Relaxed structures: amorphous SiO2/HfO2 with an oxide layer of 75% Ca and 25% U

Each slab has the added oxide between SiO2 below and HfO2 above. Learned potentials melted, quenched and relaxed it. DFT then relaxed only its middle, for up to 12 steps.

A slab (Ca6Hf24O108Si24U2), relaxed in r2SCAN:
164
Lattice="10.5 0 0 0 10.5 0 0 0 29" pbc="T T F"
O 7.79 6.24 5.263
O 4.939 6.402 5.315
O 10.41 6.859 5.253
O 6.233 4.165 5.488
O 9.533 4.225 5.593
O 2.525 7.428 5.638
O 0.733 9.463 5.625
O 2.498 0.951 5.803
Si 6.339 5.727 5.818
Si 9.263 5.832 5.846
O 10.414 1.648 5.91
O 7.831 2.153 5.885
O 5.089 1.95 6.047
Si 0.988 7.881 5.974
Si 1.001 0.464 6.251
Si 9.294 2.764 6.319
Si 6.422 2.822 6.356
Si 3.802 6.824 6.43
Si 3.625 1.691 6.715
O 2.949 3.075 7.201
O 6.349 5.993 7.425
O 4.55 7.909 7.395
O 3.467 5.588 7.463
O 9.305 6.053 7.47
O 0.857 7.606 7.576
O 1.061 4.887 7.813
O 0.977 0.293 7.857
O 3.947 0.714 7.948
O 9.174 3.035 7.943
O 6.599 3.22 7.943
O 7.126 8.416 7.9
Si 2.572 4.368 8.076
Si 5.906 7.375 8.13
Si 0.24 6.236 8.206
O 9.079 9.995 8.588
O 6.504 0.295 8.693
Si 7.905 3.385 8.92
Si 7.565 9.588 8.919
Si 10.47 0.323 9.142
Si 4.993 0.695 9.217
O 2.815 3.903 9.609
O 8.203 4.776 9.701
O 5.654 7.01 9.657
O 4.833 2.167 9.837
O 0.332 6.5 9.796
O 10.04 1.647 10.039
O 7.585 2.272 10.002
O 0.824 10.039 10.318
O 7.47 8.734 10.416
O 4.763 10.154 10.451
Si 3.566 2.814 10.609
O 2.468 1.555 10.928
Si 6.431 7.474 10.976
Si 8.755 2.047 11.072
Si 8.396 5.051 11.297
Si 0.559 6.534 11.444
Si 1.801 0.195 11.5
O 7.216 6.19 11.619
Ca 9.374 9.334 11.672
O 8.4 0.789 11.918
O 8.675 3.503 11.898
O 9.675 5.77 11.903
O 5.295 8.074 11.94
O 3.954 3.451 11.979
Si 4.562 9.562 11.995
O 1.826 5.833 12.08
O 0.475 7.991 12.105
O 2.884 9.598 12.065
O 0.78 0.484 12.748
Ca 2.296 4.024 13.108
O 5.148 10.197 13.371
Ca 7.212 0.757 13.798
O 8.709 9.295 13.764
Ca 1.622 8.152 14.003
Si 0.357 0.922 14.31
O 9.443 1.623 14.473
O 3.897 7.951 14.585
O 1.534 2.04 14.724
O 6.6 2.583 14.803
O 3.346 3.859 15.223
O 7.526 7.33 15.157
O 0.392 10.055 15.214
Ca 8.733 3.532 15.45
O 0.106 7.193 15.529
U 8.848 8.636 15.556
U 4.888 9.125 15.696
O 6.848 9.927 15.683
Si 1.922 3.244 15.818
Hf 5.404 3.629 15.798
O 0.64 4.245 15.812
O 3.859 0.272 15.88
O 6.918 4.898 15.96
Hf 0.164 6.104 17.242
O 3.072 8.169 17.197
O 2.237 2.587 17.268
O 5.572 7.462 17.293
O 8.677 2.234 17.404
O 5.49 2.274 17.383
O 8.823 7.41 17.412
O 9.038 4.902 17.501
O 8.795 10 17.511
Ca 0.11 0.924 17.557
O 5.144 4.874 17.611
Hf 7.202 6.054 17.644
O 2.041 5.384 17.704
O 5.423 10.177 17.739
O 2.026 10.466 17.806
Hf 7.206 0.941 17.933
Hf 3.693 0.96 17.937
Hf 3.774 6.398 17.992
O 0.465 7.668 18.606
Hf 2.058 8.934 19.029
O 0.261 2.51 19.131
Hf 9.025 3.53 19.075
Hf 1.88 3.757 19.123
Hf 9.092 8.729 19.106
Hf 5.405 3.55 19.183
Hf 5.58 8.728 19.206
O 3.674 2.445 19.332
O 7.238 7.604 19.285
O 7.141 2.353 19.384
O 7.164 4.917 19.381
O 0.188 4.971 19.55
O 3.85 7.621 19.541
O 3.71 4.97 19.623
O 0.155 10.018 19.581
O 3.779 10.204 19.597
O 7.262 10.177 19.565
O 1.974 3.786 21.226
O 5.472 3.785 21.226
O 8.973 3.785 21.227
O 1.971 9.036 21.227
O 5.473 9.036 21.23
O 8.973 9.036 21.23
O 1.974 1.061 21.422
O 5.475 1.06 21.422
O 8.973 1.06 21.427
O 1.976 6.311 21.419
O 5.472 6.31 21.423
O 8.974 6.309 21.426
Hf 0.224 5.197 21.71
Hf 3.724 5.196 21.711
Hf 7.222 5.197 21.711
Hf 0.224 10.446 21.714
Hf 3.723 10.448 21.711
Hf 7.223 10.446 21.716
Hf 1.975 2.533 22.809
Hf 5.474 2.531 22.81
Hf 8.973 2.532 22.811
Hf 1.975 7.781 22.809
Hf 5.473 7.781 22.812
Hf 8.974 7.781 22.812
O 0.224 1.384 23.236
O 3.725 1.385 23.236
O 7.223 1.384 23.241
O 0.224 3.823 23.18
O 3.723 3.825 23.183
O 7.219 3.824 23.182
O 0.227 6.631 23.235
O 3.724 6.634 23.238
O 7.222 6.635 23.236
O 0.224 9.071 23.184
O 3.72 9.075 23.181
O 7.223 9.074 23.187

A slab (Ca6Hf24O108Si24U2), relaxed in r2SCAN:
164
Lattice="10.5 0 0 0 10.5 0 0 0 29" pbc="T T F"
O 7.074 5.351 5.241
O 8.519 3.264 5.312
O 4.987 6.878 5.401
O 9.658 9.838 5.432
O 0.181 1.954 5.58
O 0.359 4.674 5.592
O 10.15 7.222 5.603
O 5.812 2.971 5.679
O 3.707 4.437 5.715
O 2.232 6.563 5.67
O 7.643 7.976 5.681
Si 7.146 3.866 5.909
Si 6.57 6.749 5.891
Si 9.993 3.36 6.003
Si 3.713 6.039 6.063
Si 9.18 8.419 6.108
Si 0.029 0.477 6.232
Si 0.732 6.16 6.172
O 3.584 1.677 6.324
Si 4.358 3.107 6.412
O 1.559 10.446 6.44
Si 2.772 0.63 7.282
O 7.267 3.893 7.534
O 6.54 6.491 7.479
O 9.819 3.483 7.614
O 9.779 0.637 7.676
O 3.912 6.239 7.667
O 9.44 8.628 7.727
O 0.684 6.24 7.802
O 3.672 9.899 7.884
O 4.418 3.445 7.983
O 2.139 1.494 8.51
Si 8.556 4.02 8.489
Si 5.299 6.483 8.491
O 8.817 5.601 8.812
Si 9.726 9.904 8.752
O 5.221 7.994 9.074
Si 4.364 9.344 9.258
Si 0.682 6.237 9.396
Si 4.296 3.79 9.523
O 0.74 10.063 9.528
O 5.234 5.198 9.566
Si 1.53 0.933 9.879
O 8.085 3.39 9.92
O 2.752 3.848 9.909
O 8.69 10.224 9.893
O 5.161 0.048 10.011
O 0.411 4.747 9.982
O 2.077 6.717 10.056
O 10.069 7.221 10.15
Si 8.759 6.289 10.295
O 3.229 8.984 10.341
O 0.599 2.178 10.412
O 4.971 2.599 10.425
O 7.16 6.605 10.51
Si 1.349 3.654 10.707
O 2.806 0.983 10.91
Si 4.46 1.129 11.017
Ca 8.77 1.565 11.108
Si 2.492 7.819 11.138
U 6.736 4.85 11.608
O 8.847 5.37 11.691
O 4.523 4.665 11.896
O 1.351 8.609 11.976
O 3.58 7.232 12.211
O 1.539 3.849 12.262
O 4.707 1.03 12.594
O 6.987 3.403 12.697
Si 4.327 5.948 12.913
O 9.779 2.23 13.078
O 5.934 6.203 13.084
Ca 3.428 3.075 13.221
Si 0.513 8.13 13.325
O 0.676 6.55 13.429
Ca 10.319 4.539 13.54
O 9.532 8.778 13.452
Ca 3.251 9.728 13.588
O 1.823 1.237 13.886
O 3.421 5.299 14.075
Si 0.209 1.625 14.212
O 1.463 8.67 14.527
O 10.147 0.314 14.949
Si 9.141 9.512 14.909
O 3.751 7.683 15.015
O 7.617 9.973 15.06
Ca 5.854 1.058 15.386
O 0.579 2.748 15.387
U 2.248 6.675 15.403
O 3.958 2.809 15.511
O 3.783 10.497 15.586
Hf 2.486 1.552 15.828
O 0.826 5.442 15.861
O 9.65 8.502 16.115
O 3.024 5.599 17.125
O 5.946 2.634 17.234
O 2.196 8.072 17.242
O 9.053 2.683 17.317
O 5.487 7.939 17.295
Ca 7.445 9.163 17.3
O 5.646 0.042 17.363
O 1.949 0.274 17.364
O 2.196 2.947 17.423
Hf 0.227 3.809 17.428
O 9.082 5.187 17.379
Hf 4.18 3.853 17.544
O 5.821 5.153 17.463
Hf 4.044 9.236 17.564
Hf 0.416 9.311 17.628
O 9.311 10.487 17.557
Hf 7.462 3.889 17.867
Hf 5.712 6.642 18.845
O 7.601 7.54 18.816
O 0.275 7.696 18.821
Hf 5.79 1.241 18.949
Hf 2.333 6.544 18.883
Hf 9.134 1.287 18.979
Hf 2.156 1.447 19.042
O 4.042 2.429 19.005
O 0.377 2.465 19.047
Hf 9.204 6.431 18.969
O 0.616 5.127 19.126
O 3.912 7.732 19.172
O 7.44 2.486 19.304
O 3.907 10.403 19.303
O 3.931 5.122 19.356
O 0.555 10.403 19.436
O 7.43 10.457 19.421
O 7.497 5.118 19.464
O 2.222 1.035 21.047
O 5.727 1.032 21.046
O 9.225 1.035 21.05
O 2.222 6.286 21.048
O 5.727 6.283 21.044
O 9.228 6.284 21.044
O 2.226 3.757 21.243
O 5.725 3.755 21.237
O 9.226 3.755 21.245
O 2.224 9.008 21.245
O 5.726 9.004 21.24
O 9.225 9.007 21.24
Hf 0.476 4.872 21.532
Hf 3.976 4.871 21.528
Hf 7.476 4.87 21.526
Hf 0.474 10.122 21.532
Hf 3.976 10.12 21.529
Hf 7.476 10.122 21.53
Hf 2.225 2.284 22.632
Hf 5.725 2.284 22.629
Hf 9.225 2.284 22.636
Hf 2.224 7.534 22.633
Hf 5.726 7.533 22.629
Hf 9.225 7.533 22.63
O 0.475 0.989 23.007
O 3.975 0.988 23.001
O 7.476 0.989 23.006
O 0.473 6.239 23.006
O 3.977 6.237 23.002
O 7.476 6.239 22.999
O 0.476 3.432 23.059
O 3.976 3.43 23.055
O 7.472 3.432 23.057
O 0.472 8.682 23.058
O 3.976 8.679 23.056
O 7.474 8.681 23.057

A slab (Ca6Hf24O108Si24U2), relaxed in r2SCAN:
164
Lattice="10.5 0 0 0 10.5 0 0 0 29" pbc="T T F"
O 1.726 0.815 5.251
O 8.563 4.352 5.305
O 4.494 1.259 5.45
O 8.873 7.211 5.384
O 9.904 9.843 5.372
O 7.326 1.817 5.575
O 9.898 2.016 5.609
O 2.766 3.223 5.632
Si 0.227 0.651 5.913
Si 2.967 1.622 5.943
O 5.592 3.574 5.856
O 6.58 5.995 5.913
Si 8.563 2.838 5.99
Si 8.208 5.837 5.961
Si 5.797 2.002 6.118
O 1.761 5.754 6.137
Si 9.53 8.482 6.2
Si 2.728 4.519 6.586
Si 5.654 4.928 6.722
O 4.114 5.325 6.847
O 0.451 7.987 6.754
Si 1.43 6.865 7.288
O 8.553 8.902 7.413
O 0.432 0.506 7.529
O 2.876 1.287 7.537
O 8.64 5.703 7.531
O 8.455 3.114 7.604
O 5.712 1.647 7.689
O 2.737 7.598 7.918
O 2.188 3.916 8.001
O 6.353 4.644 8.168
Si 7.969 4.474 8.378
Si 1.719 0.686 8.512
O 0.811 6.047 8.54
O 6.681 10.021 8.831
Si 8.082 9.222 8.911
Si 6.188 1.071 9.126
Si 3.125 8.453 9.235
O 2.175 9.757 9.165
Ca 9.427 1.522 9.345
Si 1.571 4.776 9.257
O 4.694 8.697 9.421
O 1.171 1.601 9.687
O 7.303 7.888 9.656
O 9.308 9.763 9.754
O 7.327 1.899 9.855
O 8.384 4.477 9.898
O 4.869 1.185 10.047
O 0.414 4.177 10.22
O 2.877 5.082 10.153
Si 5.839 7.94 10.352
O 5.125 6.473 10.552
O 2.687 7.609 10.591
Si 9.607 5.005 10.915
Si 3.58 6.244 11.011
O 9.8 6.559 11.068
Ca 0.347 8.454 11.144
O 2.987 0.934 11.572
Si 4.52 1.422 11.606
O 9.691 1.885 11.556
O 5.884 8.572 11.868
U 1.039 1.693 12.02
Ca 7.488 2.88 11.963
O 4.656 2.873 12.305
O 9.152 4.372 12.292
O 0.652 10.355 12.267
O 5.72 0.604 12.443
O 3.554 5.94 12.586
O 1.945 3.683 12.867
Si 6.161 9.655 13.049
O 1.092 6.923 13.197
O 7.717 9.651 13.495
Ca 9.589 6.093 13.681
Si 2.59 6.692 13.751
O 2.315 1.421 13.877
O 3.348 8.098 13.965
O 7.725 2.671 14.102
U 3.289 3.326 14.163
O 10.394 2.326 14.355
O 5.251 9.629 14.453
Si 8.698 9.302 14.859
O 10.162 10.028 14.875
Si 9.032 3.086 14.969
O 4.759 2.794 15.11
O 2.886 5.771 15.105
O 8.767 7.703 15.09
Si 3.864 9.016 15.143
O 9.184 4.652 15.34
Hf 1.002 0.946 15.389
Ca 6.55 1.314 15.394
O 2.742 10.09 15.684
O 2.231 2.764 15.955
O 7.835 10.052 16.006
O 8.763 2.247 16.362
O 4.066 8.205 16.541
Ca 8.309 6.314 16.965
Hf 3.164 6.267 17.203
O 1.108 0.734 17.446
O 4.305 4.499 17.362
O 6.547 1.121 17.731
O 1.795 4.811 17.727
O 6.831 8.048 17.744
O 3.731 1.107 17.846
O 7.104 4.394 17.785
O 1.826 7.86 17.757
Hf 2.752 9.766 17.831
Hf 3.002 3.033 17.887
Hf 7.885 9.769 17.983
Hf 8.033 2.634 18.181
O 9.542 8.767 18.161
O 9.816 6.172 18.724
O 4.353 6.468 18.839
O 8.945 0.792 18.892
O 9.802 3.116 18.969
Hf 5.631 4.637 19.122
O 4.27 9.561 19.136
Hf 0.41 7.866 19.216
Hf 5.267 1.047 19.278
Hf 0.31 1.19 19.258
Hf 0.508 4.718 19.268
Hf 5.638 7.959 19.299
O 4.403 2.951 19.396
O 1.705 2.766 19.59
O 1.435 9.842 19.615
O 6.813 2.755 19.816
O 6.735 6.27 19.833
O 6.75 9.824 19.757
O 1.63 6.312 19.881
O 0.382 1.053 21.4
O 5.631 1.055 21.406
O 0.385 4.554 21.399
O 5.634 4.554 21.405
O 0.383 8.055 21.4
O 5.632 8.056 21.405
O 2.91 1.055 21.599
O 8.159 1.055 21.603
O 2.913 4.555 21.599
O 8.162 4.555 21.602
O 2.911 8.054 21.599
O 8.16 8.057 21.603
Hf 1.799 2.805 21.883
Hf 7.048 2.806 21.891
Hf 1.8 6.303 21.884
Hf 7.05 6.305 21.889
Hf 1.798 9.804 21.884
Hf 7.046 9.806 21.892
Hf 4.382 1.054 22.99
Hf 9.636 1.054 22.987
Hf 4.385 4.553 22.989
Hf 9.637 4.554 22.987
Hf 4.383 8.053 22.989
Hf 9.636 8.055 22.986
O 0.43 2.805 23.355
O 3.238 2.805 23.412
O 5.679 2.804 23.362
O 8.49 2.806 23.415
O 0.431 6.302 23.354
O 3.239 6.304 23.413
O 5.68 6.304 23.359
O 8.492 6.307 23.414
O 0.431 9.805 23.357
O 3.238 9.804 23.411
O 5.678 9.804 23.364
O 8.491 9.807 23.416

A slab (Ca6Hf24O108Si24U2), relaxed in r2SCAN:
164
Lattice="10.5 0 0 0 10.5 0 0 0 29" pbc="T T F"
O 9.453 1.031 5.311
O 2.692 1.472 5.323
O 0.976 9.902 5.303
O 3.265 4.152 5.545
O 9.105 8.671 5.509
O 3.424 9.337 5.496
O 4.354 6.725 5.569
O 8.498 3.562 5.692
Si 9.963 10.041 5.822
O 0.69 3.065 5.941
Si 2.359 10.477 5.918
O 5.934 4.643 5.981
O 8.193 6.123 6.036
Si 9.647 2.476 6.106
Si 2.338 2.895 6.073
Si 4.397 5.188 6.184
Si 4.208 8.184 6.316
Si 7.524 4.675 6.42
Si 8.807 7.499 6.642
O 5.645 8.907 6.594
O 9.979 10.101 7.444
O 2.252 0.192 7.55
O 10.143 7.243 7.506
O 2.799 2.696 7.63
O 9.347 2.107 7.669
O 3.351 7.867 7.669
O 7.769 8.031 7.749
O 7.481 0.161 7.796
O 3.961 5.355 7.752
Si 6.704 9.219 7.779
O 7.533 4.379 8.007
Si 9.003 0.622 8.226
Si 2.952 1.328 8.494
Si 3.072 6.487 8.504
O 1.5 6.109 8.637
O 4.458 0.77 8.758
Si 10.485 6.534 8.906
O 9.654 5.181 9.206
O 5.968 9.23 9.211
Si 8.206 4.501 9.444
O 9.076 0.571 9.814
O 2.265 1.571 9.947
O 3.753 6.709 9.993
Si 5.078 10.351 9.956
O 10.327 7.559 10.144
O 8.236 3.082 10.191
O 7.227 5.475 10.26
O 4.037 9.34 10.762
Si 8.979 1.81 10.864
O 5.802 0.808 11.015
O 10.473 2.25 11.139
Si 4.416 7.758 11.1
O 6.012 7.517 11.247
Si 1.547 1.971 11.386
Si 7.092 6.359 11.594
Si 10.124 7.109 11.705
O 1.99 3.529 11.816
O 0.387 5.669 11.799
O 8.53 6.936 11.997
O 8.125 1.297 12.135
Ca 3.888 5.098 12.339
Si 6.512 1.334 12.395
O 1.766 0.892 12.513
O 3.713 7.408 12.485
O 6.101 2.886 12.627
O 6.418 5.433 12.735
O 0.251 8.149 12.739
Ca 2.382 9.311 12.743
Si 1 4.511 12.769
O 6.091 0.416 13.629
O 10.325 3.833 13.586
Si 6.312 4.088 13.735
O 2.138 5.18 13.714
O 4.832 4.373 14.307
O 3.625 10.366 14.558
O 7.591 3.964 14.672
O 1.837 8.235 14.808
O 8.692 7.644 14.852
Si 5.111 0.405 15.007
O 2.563 2.669 15.064
U 0.022 7.729 15.054
Ca 1.477 0.734 15.264
Hf 9.471 3.941 15.424
Ca 3.982 8.176 15.459
O 5.34 1.812 15.748
U 3.002 4.316 15.671
O 0.141 5.636 15.742
O 5.707 9.6 15.828
O 10.327 9.626 15.779
O 10.387 2.309 15.907
O 3.581 6.022 16.01
Ca 7.938 9.505 16.231
O 4.119 3.843 17.381
O 9.443 4.134 17.524
O 9.566 7.663 17.473
O 1.508 0.611 17.64
O 1.552 4.144 17.614
O 4.229 7.879 17.649
O 6.898 7.928 17.649
O 6.732 3.905 17.676
O 1.493 7.618 17.695
O 4.231 0.522 17.756
O 6.843 0.539 17.756
O 9.488 0.563 17.8
Hf 5.49 2.247 17.849
Ca 5.492 5.888 17.762
Hf 0.128 2.301 18.008
Hf 0.216 5.89 18.005
Hf 0.202 9.38 18.093
Hf 5.426 9.413 18.179
Hf 7.974 4.128 19.21
Hf 2.904 7.597 19.222
Hf 8.062 7.581 19.243
Hf 2.869 0.625 19.253
Hf 8.104 0.643 19.326
Hf 2.881 4.09 19.251
O 3.891 5.812 19.309
O 9.234 5.869 19.335
O 4.018 2.392 19.403
O 9.216 2.44 19.441
O 9.234 9.279 19.483
O 1.448 2.357 19.642
O 3.968 9.363 19.646
O 6.698 2.296 19.685
O 1.4 5.831 19.667
O 6.765 5.879 19.681
O 1.451 9.394 19.676
O 6.717 9.377 19.774
O 2.596 0.609 21.371
O 7.846 0.609 21.372
O 2.595 4.103 21.369
O 7.845 4.105 21.373
O 2.594 7.608 21.366
O 7.843 7.607 21.371
O 0.068 0.612 21.567
O 5.317 0.604 21.56
O 0.066 4.107 21.564
O 5.317 4.101 21.565
O 0.066 7.608 21.567
O 5.316 7.603 21.563
Hf 1.185 2.36 21.855
Hf 6.435 2.353 21.853
Hf 1.18 5.857 21.85
Hf 6.431 5.853 21.854
Hf 1.182 9.359 21.853
Hf 6.433 9.354 21.853
Hf 3.849 0.603 22.954
Hf 9.098 0.608 22.958
Hf 3.846 4.101 22.954
Hf 9.098 4.106 22.957
Hf 3.844 7.602 22.951
Hf 9.095 7.606 22.956
O 2.554 2.357 23.33
O 7.803 2.357 23.33
O 2.55 5.858 23.322
O 7.8 5.86 23.329
O 2.552 9.354 23.326
O 7.801 9.357 23.328
O 4.996 2.35 23.379
O 10.246 2.36 23.383
O 4.991 5.851 23.378
O 10.242 5.856 23.379
O 4.993 9.353 23.375
O 10.243 9.358 23.378

A slab (Ca6Hf24O108Si24U2), relaxed in r2SCAN:
164
Lattice="10.5 0 0 0 10.5 0 0 0 29" pbc="T T F"
O 9.097 1.572 5.235
O 8.231 4.339 5.324
O 7.171 6.848 5.325
O 8.261 9.441 5.381
O 0.413 10.182 5.625
Si 9.341 0.075 5.886
Si 8.939 3.014 6.027
O 5.529 4.785 5.996
Si 7.1 5.345 6.006
Si 7.196 8.347 6.013
O 5.653 8.899 6.031
O 3.192 10.084 5.976
O 5.599 0.946 6.21
O 2.897 3.779 6.449
O 10.487 3.394 6.538
Si 4.717 10.113 6.596
Si 1.708 10.411 6.608
O 1.726 1.472 7.047
O 7.702 2.66 7.051
Si 1.526 3.075 7.112
Si 4.393 4.19 7.054
Si 6.295 1.896 7.348
O 9.164 0.213 7.504
O 7.702 8.119 7.543
O 7.541 5.536 7.565
O 5.116 2.912 7.75
O 1.435 9.415 7.864
O 4.487 10.1 8.205
O 4.138 5.215 8.287
O 6.744 0.899 8.539
Si 7.386 6.855 8.509
O 1.603 3.578 8.645
Si 8.28 0.438 8.824
O 5.848 6.997 9.008
Si 1.534 9.563 9.493
Si 4.908 5.809 9.575
O 9.148 1.493 9.665
O 8.448 6.66 9.699
Si 4.306 10.107 9.784
O 8.02 9.71 9.88
O 1.391 0.601 10.023
O 3.021 9.133 10.025
Si 1.164 3.876 10.153
O 5.88 4.699 10.212
O 3.937 1.114 10.26
O 0.469 8.64 10.265
O 10.087 3.738 10.438
O 1.554 5.384 10.516
O 3.939 6.444 10.711
O 5.461 9.486 10.71
Si 9.129 2.517 10.899
Si 2.493 1.36 10.978
O 2.058 2.897 11.079
O 7.61 2.981 11.091
Si 7.044 9.463 11.156
Si 8.329 6.775 11.306
Si 6.665 4.202 11.542
Si 2.592 6.005 11.57
O 7.2 7.899 11.597
Si 0.51 8.167 11.836
O 7.737 5.418 11.986
O 9.749 7.137 11.985
O 1.936 7.404 12.079
O 9.728 1.898 12.276
O 2.619 0.764 12.471
O 7.183 10.34 12.469
O 5.673 3.819 12.704
O 3.039 5.154 12.817
Ca 4.517 8.09 12.872
O 0.447 9.393 12.879
O 5.505 6.381 13.78
Si 9.524 2.17 13.866
Hf 4.565 4.758 14.137
U 1.705 0.058 14.223
O 8.853 3.557 14.249
O 2.829 8.974 14.258
Ca 7.567 5.72 14.422
O 8.131 8.202 14.382
O 8.903 0.797 14.562
O 0.45 1.954 14.723
U 7.225 9.849 14.653
O 5.472 8.97 14.814
O 6.387 1.034 15.248
O 0.847 5.778 15.221
O 2.963 3.73 15.335
O 6.057 4.08 15.392
O 2.941 0.89 15.608
O 3.526 6.088 15.723
Si 2.203 5.176 15.814
O 0.611 9.847 15.809
Ca 9.963 4.194 16.17
Ca 10.305 7.663 16.263
Ca 3.715 8.271 16.279
Hf 6.623 2.622 16.526
O 8.579 5.955 16.471
Hf 9.829 0.8 16.556
O 8.494 9.692 16.622
O 8.652 2.428 16.921
Hf 2.91 2.411 16.984
O 1.577 4.415 17.194
O 0.998 1.709 17.447
O 4.885 2.138 17.431
O 1.765 7.669 17.453
O 6.727 7.782 18.003
O 6.695 4.189 18.13
O 6.897 0.765 18.165
Hf 8.167 6.021 18.353
Hf 8.071 9.416 18.535
O 9.205 7.732 18.602
O 9.677 0.327 18.66
O 3.122 0.946 18.697
O 9.659 4.597 18.703
O 4.018 8.878 18.693
O 3.264 3.712 18.826
Hf 5.164 0.823 19.134
Hf 1.231 4.361 19.185
Hf 1.227 0.752 19.281
Ca 8.458 2.584 19.287
O 4.005 6.303 19.337
Hf 2.314 7.745 19.266
Hf 5.085 4.39 19.379
Hf 5.451 7.738 19.49
O 1.287 9.386 19.946
O 5.82 2.523 20.011
O 0.764 2.564 20.006
O 6.47 5.957 19.961
O 1.236 6.129 19.963
O 6.309 9.598 19.956
O 2.511 0.783 21.607
O 7.763 0.791 21.613
O 2.513 4.287 21.608
O 7.763 4.281 21.613
O 2.513 7.785 21.612
O 7.762 7.785 21.613
O 5.235 0.786 21.803
O 10.484 0.785 21.802
O 5.235 4.284 21.806
O 10.485 4.287 21.805
O 5.236 7.785 21.807
O 10.484 7.786 21.806
Hf 1.099 2.536 22.089
Hf 6.353 2.535 22.099
Hf 1.101 6.036 22.094
Hf 6.35 6.034 22.096
Hf 1.1 9.536 22.093
Hf 6.35 9.537 22.094
Hf 3.763 0.784 23.192
Hf 9.016 0.785 23.197
Hf 3.763 4.283 23.195
Hf 9.016 4.284 23.198
Hf 3.764 7.784 23.196
Hf 9.015 7.785 23.196
O 2.469 2.536 23.562
O 4.911 2.533 23.621
O 7.72 2.538 23.576
O 10.164 2.534 23.617
O 2.469 6.036 23.569
O 4.911 6.034 23.62
O 7.72 6.037 23.569
O 10.162 6.035 23.62
O 2.47 9.539 23.567
O 4.91 9.535 23.618
O 7.72 9.539 23.567
O 10.162 9.535 23.62

A slab (Ca6Hf24O108Si24U2), relaxed in r2SCAN:
164
Lattice="10.5 0 0 0 10.5 0 0 0 29" pbc="T T F"
O 8.393 4.509 5.104
O 8.244 7.063 5.094
O 7.973 9.884 5.178
O 0.347 5.81 5.315
O 7.394 2.097 5.446
O 5.726 4.216 5.579
O 3.001 4.612 5.608
Si 9.213 5.822 5.63
O 9.852 1.128 5.782
Si 7.237 3.66 5.883
Si 8.273 8.459 5.935
Si 8.248 0.815 5.955
O 0.649 3.451 6.026
Si 1.443 4.853 6.118
O 4.195 2.248 6.215
Si 4.308 3.884 6.302
O 9.821 8.393 6.372
Si 0.405 1.994 6.662
O 1.873 1.411 6.913
O 1.326 9.439 7.182
Si 3.43 1.327 7.303
O 9.158 5.789 7.257
O 7.431 8.527 7.351
O 3.8 10.243 7.407
O 7.784 0.582 7.508
O 7.485 3.846 7.495
O 1.698 5.361 7.649
Si 0.031 8.687 7.775
O 4.382 4.26 7.906
O 3.086 7.684 7.969
Si 2.68 9.255 8.03
O 10.147 2.132 8.058
Si 8.338 4.94 8.353
Si 7.905 9.722 8.389
Si 1.965 6.646 8.588
O 0.535 7.417 8.645
O 9.495 9.501 8.719
O 3.798 1.893 8.775
O 7.387 5.95 9.157
Si 4.435 3.34 9.251
O 9.336 4.193 9.396
Si 9.684 2.6 9.512
O 2.22 9.646 9.524
O 6.868 9.606 9.612
O 6.005 3.318 9.737
O 8.274 1.863 9.923
O 2.506 6.274 10.066
O 3.682 4.064 10.493
O 0.357 2.291 10.555
Si 6.857 2.257 10.604
O 5.202 6.227 10.608
O 5.768 1.093 10.73
Si 6.82 6.131 10.65
Si 5.857 10.011 10.824
O 4.361 9.444 10.877
Si 3.713 5.635 10.982
Si 2.75 9.701 11.057
O 7.534 7.488 11.231
O 2.276 0.657 11.613
O 7.419 4.973 11.587
O 10.189 10.456 11.662
Si 0.717 1.205 11.759
Ca 10.215 8.279 11.865
O 2.083 8.511 11.912
O 7.268 2.529 12.166
O 6.572 9.659 12.241
O 3.497 5.927 12.566
Si 7.192 8.198 12.682
Si 7.245 4.02 12.894
Ca 8.603 0.645 13.142
O 0.44 1.966 13.14
O 0.588 6.477 13.243
O 8.546 8.583 13.435
O 5.773 4.276 13.495
O 6.267 7.207 13.528
O 8.436 4.107 13.93
U 2.129 7.395 13.926
Ca 0.228 4.098 14.036
Hf 4.946 5.847 14.322
O 3.854 7.879 14.48
O 1.214 9.016 14.471
O 9.161 1.132 15.163
Ca 0.985 0.965 15.265
O 3.085 5.441 15.327
O 1.782 3.132 15.393
Ca 7.708 7.739 15.65
O 6.379 9.655 15.813
O 6.208 5.812 15.853
O 9.958 5.402 16.027
Ca 7.867 3.979 16.179
Si 2.756 4.058 16.279
O 6.773 2.092 16.394
Hf 7.928 0.408 16.494
O 9.095 9.159 16.581
O 4.25 3.546 16.656
O 4.039 0.666 17.33
Hf 5.056 9.389 17.349
O 1.344 0.253 17.425
O 4.137 7.523 17.523
O 1.881 4.334 17.703
Hf 5.399 2.277 17.846
Hf 5.54 5.941 17.799
O 6.608 7.877 17.777
U 10.387 5.491 17.924
O 0.445 7.479 17.947
O 9.243 3.676 18.116
Hf 10.389 9.501 18.073
O 9.025 0.746 18.191
O 6.441 4.158 18.214
O 6.37 0.207 18.267
O 8.264 5.986 18.421
O 3.928 5.305 18.785
Hf 2.588 0.62 18.985
O 3.719 9.365 19.236
O 3.896 2.406 19.27
Hf 7.611 7.65 19.515
Hf 8.026 4.121 19.635
Hf 3.673 7.316 19.597
O 8.981 9.195 19.599
Hf 7.699 0.361 19.713
O 6.954 2.309 19.701
Hf 2.689 3.971 19.794
O 10.456 5.28 19.849
O 5.684 6.634 19.814
O 1.073 9.837 19.799
O 1.526 2.233 20.079
O 2.283 6.126 20.401
O 6.611 9.134 20.474
O 7.746 6.284 21.034
O 9.214 3.478 21.289
O 9.89 7.619 21.267
O 4.205 4.044 21.486
O 4.222 0.664 21.645
O 6.836 0.662 21.595
O 9.543 0.767 21.623
O 6.733 4.109 21.604
O 4.272 7.514 21.61
Hf 0.13 9.574 21.56
O 1.451 4.137 21.828
Hf 0.781 6.133 21.811
Hf 5.712 2.39 21.981
Hf 5.818 5.924 22.011
Hf 0.38 2.335 22.088
O 1.523 0.478 22.153
Hf 5.619 9.603 22.324
O 1.544 8.081 22.358
Hf 8.394 7.345 22.683
O 6.418 7.872 22.813
Hf 8.305 4.037 23.007
O 9.697 5.77 23.019
Hf 2.998 4.139 23.131
O 9.133 9.245 23.122
Hf 8.172 0.724 23.159
Hf 3.098 0.86 23.292
Hf 3.239 7.486 23.268
O 4.345 2.461 23.522
O 7.066 2.476 23.489
O 7.267 5.711 23.509
O 4.424 5.752 23.53
O 9.541 2.394 23.641
O 1.969 5.895 23.572
O 1.868 2.47 23.694
O 3.799 9.441 23.716
O 6.556 10.281 23.899
